Relaxed point defects in LaBi4K5Te10 (C2/m)

Each is one defect in a periodic cell, named by the atoms that it adds and removes. Nearby atoms may have rearranged, and its site needn't be the most stable one. Unless it was free, the lattice is the bulk crystal's, which may come from another functional.

One Te vacancy (Bi12K15La3Te29), relaxed in r2SCAN+rVV10:
59
Lattice="-10.5426 0 8.1607 9.2289 -11.4213 -16.3159 -9.2289 -11.4213 16.3159" pbc="T T T"
Te 5.295 -9.089 -10.004
Te 5.251 -13.764 -9.943
Te 1.386 -11.416 -9.939
Bi 2.578 -13.636 -8.194
La -1.245 -11.407 -8.149
Bi 2.965 -8.848 -8.068
Te 0.033 -13.765 -6.368
Te 0.141 -9.025 -6.399
K 1.327 -16.04 -4.095
K -2.643 -13.742 -4.101
K 1.326 -11.409 -4.115
K -2.539 -9.129 -4.124
K 1.24 -6.809 -4.009
Te -1.251 -11.439 -1.795
Te -1.31 -15.977 -1.746
Te -1.371 -6.865 -1.695
Bi -3.974 -16.031 -0.034
La -3.928 -11.449 0.004
Bi -0.025 -9.088 -0.026
Bi -0.077 -4.635 -0.011
Bi -0.062 -13.732 0.052
Bi -4.304 -6.961 0.1
Te -2.602 -18.3 1.719
Te -6.575 -15.973 1.731
Te -2.71 -4.617 1.748
Te -2.617 -13.794 1.79
Te -6.607 -11.366 1.771
Te -2.655 -9.071 1.77
K -5.246 -18.222 4.032
K -5.275 -13.705 4.069
K -5.258 -9.16 4.081
K -5.282 -4.579 4.101
Te -7.85 -18.278 6.403
Te -3.988 -15.999 6.424
Te -7.925 -13.776 6.4
Te -3.917 -11.438 6.378
Te -7.918 -9.093 6.371
Te -3.969 -6.873 6.394
Te -7.93 -4.559 6.433
Bi -6.649 -15.935 8.002
Bi -10.514 -18.277 8.185
La -6.576 -11.401 8.207
Bi -6.594 -6.807 8.171
Te -9.219 -15.985 9.907
Te -9.286 -11.424 9.949
Te -9.219 -6.883 9.904
K -11.863 -11.42 12.249
K -7.891 -9.156 12.243
K -11.85 -6.826 12.239
K -11.856 -16.04 12.258
K -7.93 -13.692 12.262
Te -10.549 -9.087 14.537
Te -10.583 -13.774 14.571
Bi -13.163 -9.159 16.307
Bi -13.173 -13.752 16.36
Te -15.813 -13.792 18.108
Te -11.899 -11.419 18.095
Te -15.77 -9.069 18.104
K -14.517 -11.451 20.377
